Relaxed structures from a DFT study of NF3 adsorbed on bare Ir(111)

They can include metastable forms and reference structures, such as a clean host or a free molecule. Learned potentials proposed many of the starting structures, and made any amorphous part.

A slab (F3Ir64N), relaxed in r2SCAN+rVV10 with the first 32 atoms held:
68
Lattice="10.8437 0 0 -5.4218 9.3909 0 0 0 24" pbc="T T F"
Ir 0 1.565 5
Ir 2.711 1.565 5
Ir 5.422 1.565 5
Ir 8.133 1.565 5
Ir -1.355 3.913 5
Ir 1.355 3.913 5
Ir 4.066 3.913 5
Ir 6.777 3.913 5
Ir -2.711 6.261 5
Ir 0 6.261 5
Ir 2.711 6.261 5
Ir 5.422 6.261 5
Ir -4.066 8.608 5
Ir -1.355 8.608 5
Ir 1.355 8.608 5
Ir 4.066 8.608 5
Ir 1.355 0.783 7.213
Ir 4.066 0.783 7.213
Ir 6.777 0.783 7.213
Ir 9.488 0.783 7.213
Ir 0 3.13 7.213
Ir 2.711 3.13 7.213
Ir 5.422 3.13 7.213
Ir 8.133 3.13 7.213
Ir -1.355 5.478 7.213
Ir 1.355 5.478 7.213
Ir 4.066 5.478 7.213
Ir 6.777 5.478 7.213
Ir -2.711 7.826 7.213
Ir 0 7.826 7.213
Ir 2.711 7.826 7.213
Ir 5.422 7.826 7.213
Ir 0.007 -0.001 9.388
Ir 2.715 0 9.388
Ir -1.345 2.346 9.39
Ir 4.067 2.347 9.39
Ir 6.783 2.344 9.39
Ir 1.362 2.358 9.413
Ir -2.702 4.692 9.389
Ir 0.015 4.686 9.412
Ir 2.705 4.687 9.413
Ir 5.424 4.691 9.389
Ir -4.06 7.04 9.386
Ir -1.347 7.038 9.39
Ir 1.362 7.035 9.39
Ir 4.071 7.037 9.386
Ir 0.006 9.388 9.389
Ir 2.716 9.388 9.39
Ir -0.01 1.545 11.554
Ir 2.73 1.541 11.558
Ir 5.429 1.561 11.564
Ir 8.135 1.56 11.562
Ir -1.375 3.905 11.559
Ir 4.098 3.908 11.556
Ir 6.784 3.911 11.56
Ir -2.709 6.26 11.561
Ir -0.004 6.283 11.556
Ir 2.723 6.279 11.556
Ir 5.429 6.259 11.561
Ir -4.062 8.603 11.561
Ir -1.352 8.607 11.56
Ir 1.362 8.609 11.562
Ir 4.071 8.604 11.562
Ir 1.361 3.909 11.725
N 1.359 3.91 13.753
F 0.801 2.801 14.395
F 2.597 3.982 14.397
F 0.676 4.947 14.395

A slab (F3Ir64N), relaxed in r2SCAN+rVV10 with the first 32 atoms held:
68
Lattice="10.8437 0 0 -5.4218 9.3909 0 0 0 24" pbc="T T F"
Ir 0 1.565 5
Ir 2.711 1.565 5
Ir 5.422 1.565 5
Ir 8.133 1.565 5
Ir -1.355 3.913 5
Ir 1.355 3.913 5
Ir 4.066 3.913 5
Ir 6.777 3.913 5
Ir -2.711 6.261 5
Ir 0 6.261 5
Ir 2.711 6.261 5
Ir 5.422 6.261 5
Ir -4.066 8.608 5
Ir -1.355 8.608 5
Ir 1.355 8.608 5
Ir 4.066 8.608 5
Ir 1.355 0.783 7.213
Ir 4.066 0.783 7.213
Ir 6.777 0.783 7.213
Ir 9.488 0.783 7.213
Ir 0 3.13 7.213
Ir 2.711 3.13 7.213
Ir 5.422 3.13 7.213
Ir 8.133 3.13 7.213
Ir -1.355 5.478 7.213
Ir 1.355 5.478 7.213
Ir 4.066 5.478 7.213
Ir 6.777 5.478 7.213
Ir -2.711 7.826 7.213
Ir 0 7.826 7.213
Ir 2.711 7.826 7.213
Ir 5.422 7.826 7.213
Ir -1.347 2.342 9.39
Ir 1.362 2.339 9.39
Ir 4.071 2.342 9.387
Ir 6.784 2.344 9.386
Ir -2.706 4.696 9.388
Ir 0.006 4.693 9.389
Ir 2.716 4.692 9.389
Ir 5.429 4.695 9.388
Ir -1.355 7.043 9.39
Ir 1.361 7.039 9.389
Ir 4.077 7.041 9.39
Ir -4.06 7.053 9.413
Ir -5.407 9.381 9.412
Ir -2.717 9.382 9.413
Ir 0.002 9.386 9.389
Ir 2.719 9.387 9.389
Ir -0.004 1.587 11.556
Ir 2.723 1.583 11.556
Ir 5.428 1.563 11.561
Ir 8.134 1.564 11.562
Ir -1.352 3.911 11.56
Ir 1.362 3.913 11.562
Ir 4.072 3.908 11.562
Ir 6.782 3.908 11.561
Ir -2.692 6.237 11.558
Ir 5.412 6.24 11.554
Ir 0.007 6.256 11.564
Ir 2.713 6.255 11.562
Ir -1.324 8.603 11.556
Ir 1.362 8.606 11.56
Ir 4.046 8.601 11.559
Ir -4.06 8.604 11.725
N -4.063 8.604 13.753
F 0.691 0.26 14.396
F 6.208 7.503 14.395
F -2.824 8.659 14.398

A slab (F3Ir64N), relaxed in r2SCAN+rVV10 with the first 32 atoms held:
68
Lattice="10.8437 0 0 -5.4218 9.3909 0 0 0 24" pbc="T T F"
Ir 0 1.565 5
Ir 2.711 1.565 5
Ir 5.422 1.565 5
Ir 8.133 1.565 5
Ir -1.355 3.913 5
Ir 1.355 3.913 5
Ir 4.066 3.913 5
Ir 6.777 3.913 5
Ir -2.711 6.261 5
Ir 0 6.261 5
Ir 2.711 6.261 5
Ir 5.422 6.261 5
Ir -4.066 8.608 5
Ir -1.355 8.608 5
Ir 1.355 8.608 5
Ir 4.066 8.608 5
Ir 1.355 0.783 7.213
Ir 4.066 0.783 7.213
Ir 6.777 0.783 7.213
Ir 9.488 0.783 7.213
Ir 0 3.13 7.213
Ir 2.711 3.13 7.213
Ir 5.422 3.13 7.213
Ir 8.133 3.13 7.213
Ir -1.355 5.478 7.213
Ir 1.355 5.478 7.213
Ir 4.066 5.478 7.213
Ir 6.777 5.478 7.213
Ir -2.711 7.826 7.213
Ir 0 7.826 7.213
Ir 2.711 7.826 7.213
Ir 5.422 7.826 7.213
Ir 2.707 0.003 9.377
Ir -1.349 2.344 9.385
Ir 6.782 2.342 9.382
Ir 1.364 2.367 9.409
Ir 4.065 2.354 9.385
Ir -2.704 4.695 9.382
Ir 0.026 4.69 9.421
Ir 2.709 4.711 9.432
Ir 5.415 4.7 9.382
Ir -1.344 7.037 9.388
Ir 1.371 7.035 9.398
Ir 4.052 7.037 9.432
Ir 6.771 7.042 9.385
Ir 0.011 9.384 9.388
Ir 2.729 9.371 9.42
Ir 5.41 9.374 9.409
Ir -0.003 1.567 11.545
Ir 2.726 1.544 11.552
Ir 5.421 1.567 11.558
Ir 8.126 1.592 11.555
Ir -1.382 3.906 11.555
Ir 1.346 3.903 11.61
Ir 4.109 3.892 11.554
Ir 6.782 3.91 11.559
Ir 5.462 6.235 11.554
Ir -2.713 6.261 11.558
Ir -0.035 6.285 11.557
Ir -4.04 8.607 11.552
Ir -1.364 8.614 11.56
Ir 1.318 8.627 11.557
Ir 4.071 8.622 11.61
Ir 2.7 6.267 11.841
F 1.312 3.851 13.554
N 2.742 6.24 13.625
F 4.098 8.678 13.554
F 1.671 6.846 14.287

A slab (F3Ir64N), relaxed in rev-vdW-DF2 with the first 32 atoms held:
68
Lattice="10.9141 0 0 -5.4571 9.4519 0 0 0 24.156" pbc="T T F"
Ir 0 1.575 5.033
Ir 2.729 1.575 5.033
Ir 5.457 1.575 5.033
Ir 8.186 1.575 5.033
Ir -1.364 3.938 5.033
Ir 1.364 3.938 5.033
Ir 4.092 3.938 5.033
Ir 6.821 3.938 5.033
Ir -2.729 6.302 5.033
Ir 0 6.302 5.033
Ir 2.729 6.302 5.033
Ir 5.457 6.302 5.033
Ir -4.092 8.664 5.033
Ir -1.364 8.664 5.033
Ir 1.364 8.664 5.033
Ir 4.092 8.664 5.033
Ir 1.364 0.788 7.26
Ir 4.092 0.788 7.26
Ir 6.821 0.788 7.26
Ir 9.55 0.788 7.26
Ir 0 3.15 7.26
Ir 2.729 3.15 7.26
Ir 5.457 3.15 7.26
Ir 8.186 3.15 7.26
Ir -1.364 5.514 7.26
Ir 1.364 5.514 7.26
Ir 4.092 5.514 7.26
Ir 6.821 5.514 7.26
Ir -2.729 7.877 7.26
Ir 0 7.877 7.26
Ir 2.729 7.877 7.26
Ir 5.457 7.877 7.26
Ir -1.359 2.36 9.446
Ir 6.825 2.357 9.448
Ir -2.722 4.727 9.448
Ir 0.003 4.727 9.449
Ir 2.734 4.724 9.45
Ir 5.461 4.723 9.45
Ir 4.097 7.085 9.45
Ir -5.449 9.449 9.45
Ir 1.372 2.357 9.451
Ir 4.099 2.356 9.451
Ir -4.083 7.088 9.45
Ir -1.359 7.102 9.474
Ir 1.364 7.089 9.45
Ir -2.713 9.442 9.473
Ir -0.009 9.442 9.474
Ir 2.729 9.448 9.45
Ir 0 1.575 11.636
Ir 2.724 1.599 11.631
Ir 5.468 1.596 11.63
Ir 8.191 1.575 11.636
Ir -1.361 3.934 11.636
Ir 1.366 3.937 11.635
Ir 4.098 3.94 11.637
Ir 6.826 3.934 11.636
Ir -2.741 6.282 11.628
Ir 0.02 6.277 11.632
Ir 2.735 6.298 11.639
Ir 5.458 6.296 11.637
Ir -4.116 8.657 11.633
Ir 1.395 8.659 11.63
Ir 4.098 8.663 11.635
Ir -1.36 8.662 11.831
N -1.363 8.662 13.808
F 3.239 0.147 14.489
F -1.749 7.455 14.489
F -0.127 8.934 14.491

A slab (F3Ir64N), relaxed in vdW-DF2 with the first 32 atoms held:
68
Lattice="11.2731 0 0 -5.6365 9.7628 0 0 0 24.9504" pbc="T T F"
Ir 0 1.627 5.198
Ir 2.818 1.627 5.198
Ir 5.637 1.627 5.198
Ir 8.455 1.627 5.198
Ir -1.409 4.068 5.198
Ir 1.409 4.068 5.198
Ir 4.227 4.068 5.198
Ir 7.045 4.068 5.198
Ir -2.818 6.509 5.198
Ir 0 6.509 5.198
Ir 2.818 6.509 5.198
Ir 5.637 6.509 5.198
Ir -4.227 8.949 5.198
Ir -1.409 8.949 5.198
Ir 1.409 8.949 5.198
Ir 4.227 8.949 5.198
Ir 1.409 0.814 7.499
Ir 4.227 0.814 7.499
Ir 7.045 0.814 7.499
Ir 9.864 0.814 7.499
Ir 0 3.254 7.499
Ir 2.818 3.254 7.499
Ir 5.637 3.254 7.499
Ir 8.455 3.254 7.499
Ir -1.409 5.695 7.499
Ir 1.409 5.695 7.499
Ir 4.227 5.695 7.499
Ir 7.045 5.695 7.499
Ir -2.818 8.136 7.499
Ir 0 8.136 7.499
Ir 2.818 8.136 7.499
Ir 5.637 8.136 7.499
Ir 7.034 2.43 9.739
Ir -1.406 2.451 9.733
Ir 2.815 4.878 9.746
Ir 5.639 4.879 9.74
Ir 4.226 7.324 9.733
Ir -5.62 9.756 9.736
Ir 2.799 9.754 9.736
Ir 1.425 2.423 9.775
Ir 4.207 2.413 9.792
Ir -2.81 4.915 9.775
Ir -0.009 4.911 9.782
Ir -4.184 7.321 9.783
Ir 1.37 7.317 9.784
Ir -0.034 9.74 9.776
Ir -2.794 9.76 9.813
Ir -1.41 7.344 9.86
Ir -0.049 1.616 12.002
Ir 5.685 1.648 12.01
Ir 8.455 1.628 12.006
Ir -1.411 4.007 11.994
Ir 7.033 4.035 11.993
Ir 1.423 4.066 11.988
Ir 4.249 4.098 12.001
Ir 2.86 6.508 12.003
Ir 5.594 6.51 11.999
Ir 4.219 8.948 12.002
Ir -4.309 8.967 12.004
Ir 1.458 8.971 12.005
Ir 2.807 1.657 12.087
Ir -2.873 6.481 12.07
Ir 0.061 6.48 12.087
Ir -1.392 8.975 12.507
F 2.711 1.776 14.084
F -2.974 6.372 14.056
F 0.121 6.365 14.074
N -1.429 8.939 14.179

A slab (F3Ir64N), relaxed in rev-vdW-DF2 with the first 32 atoms held:
68
Lattice="10.9141 0 0 -5.4571 9.4519 0 0 0 24.156" pbc="T T F"
Ir 0 1.575 5.033
Ir 2.729 1.575 5.033
Ir 5.457 1.575 5.033
Ir 8.186 1.575 5.033
Ir -1.364 3.938 5.033
Ir 1.364 3.938 5.033
Ir 4.092 3.938 5.033
Ir 6.821 3.938 5.033
Ir -2.729 6.302 5.033
Ir 0 6.302 5.033
Ir 2.729 6.302 5.033
Ir 5.457 6.302 5.033
Ir -4.092 8.664 5.033
Ir -1.364 8.664 5.033
Ir 1.364 8.664 5.033
Ir 4.092 8.664 5.033
Ir 1.364 0.788 7.26
Ir 4.092 0.788 7.26
Ir 6.821 0.788 7.26
Ir 9.55 0.788 7.26
Ir 0 3.15 7.26
Ir 2.729 3.15 7.26
Ir 5.457 3.15 7.26
Ir 8.186 3.15 7.26
Ir -1.364 5.514 7.26
Ir 1.364 5.514 7.26
Ir 4.092 5.514 7.26
Ir 6.821 5.514 7.26
Ir -2.729 7.877 7.26
Ir 0 7.877 7.26
Ir 2.729 7.877 7.26
Ir 5.457 7.877 7.26
Ir 2.724 0.003 9.437
Ir -1.359 2.36 9.445
Ir 4.09 2.37 9.444
Ir 6.825 2.358 9.442
Ir -2.722 4.726 9.442
Ir 5.449 4.73 9.442
Ir -1.355 7.083 9.447
Ir 6.814 7.088 9.444
Ir 0.01 9.446 9.447
Ir 1.372 2.384 9.47
Ir 0.026 4.72 9.482
Ir 2.724 4.743 9.496
Ir 1.378 7.081 9.46
Ir 4.076 7.084 9.496
Ir 2.747 9.433 9.481
Ir 5.443 9.435 9.47
Ir -0.003 1.577 11.617
Ir 2.744 1.553 11.626
Ir 5.455 1.578 11.632
Ir 8.176 1.604 11.629
Ir -1.394 3.932 11.629
Ir 4.137 3.917 11.629
Ir 6.826 3.936 11.634
Ir -2.731 6.302 11.632
Ir -0.037 6.326 11.632
Ir 5.497 6.274 11.629
Ir -4.066 8.662 11.626
Ir -1.374 8.67 11.635
Ir 1.324 8.684 11.631
Ir 1.352 3.926 11.688
Ir 4.097 8.681 11.688
Ir 2.713 6.31 11.915
F 1.324 3.863 13.645
F 4.137 8.736 13.645
N 2.758 6.284 13.71
F 1.681 6.899 14.396

A slab (F3Ir64N), relaxed in vdW-DF2 with the first 32 atoms held:
68
Lattice="11.2731 0 0 -5.6365 9.7628 0 0 0 24.9504" pbc="T T F"
Ir 0 1.627 5.198
Ir 2.818 1.627 5.198
Ir 5.637 1.627 5.198
Ir 8.455 1.627 5.198
Ir -1.409 4.068 5.198
Ir 1.409 4.068 5.198
Ir 4.227 4.068 5.198
Ir 7.045 4.068 5.198
Ir -2.818 6.509 5.198
Ir 0 6.509 5.198
Ir 2.818 6.509 5.198
Ir 5.637 6.509 5.198
Ir -4.227 8.949 5.198
Ir -1.409 8.949 5.198
Ir 1.409 8.949 5.198
Ir 4.227 8.949 5.198
Ir 1.409 0.814 7.499
Ir 4.227 0.814 7.499
Ir 7.045 0.814 7.499
Ir 9.864 0.814 7.499
Ir 0 3.254 7.499
Ir 2.818 3.254 7.499
Ir 5.637 3.254 7.499
Ir 8.455 3.254 7.499
Ir -1.409 5.695 7.499
Ir 1.409 5.695 7.499
Ir 4.227 5.695 7.499
Ir 7.045 5.695 7.499
Ir -2.818 8.136 7.499
Ir 0 8.136 7.499
Ir 2.818 8.136 7.499
Ir 5.637 8.136 7.499
Ir 2.813 0.004 9.732
Ir 4.222 2.449 9.742
Ir 7.05 2.431 9.741
Ir 9.866 2.436 9.742
Ir -2.813 4.882 9.737
Ir 5.62 4.892 9.737
Ir -1.392 7.315 9.741
Ir 7.028 7.321 9.742
Ir 1.416 2.469 9.771
Ir 0.038 4.879 9.784
Ir 2.808 4.909 9.808
Ir 1.436 7.321 9.818
Ir 4.198 7.315 9.814
Ir 0.028 9.741 9.778
Ir 2.817 9.719 9.839
Ir 5.607 9.742 9.775
Ir 0.003 1.632 11.983
Ir 2.837 1.599 11.997
Ir 5.627 1.661 11.993
Ir 8.454 1.692 12
Ir 4.279 4.04 12.007
Ir -1.447 4.069 12.004
Ir 7.05 4.069 12.012
Ir -2.825 6.503 12.004
Ir -0.081 6.518 12.009
Ir 5.69 6.472 12.006
Ir -1.458 8.947 12
Ir -4.193 8.95 11.997
Ir 1.391 4.047 12.073
Ir 1.36 8.981 12.086
Ir 4.272 8.972 12.08
Ir 2.836 6.487 12.514
F 1.311 3.924 14.072
F 1.248 9.087 14.071
F 4.374 9.078 14.067
N 2.796 6.511 14.186
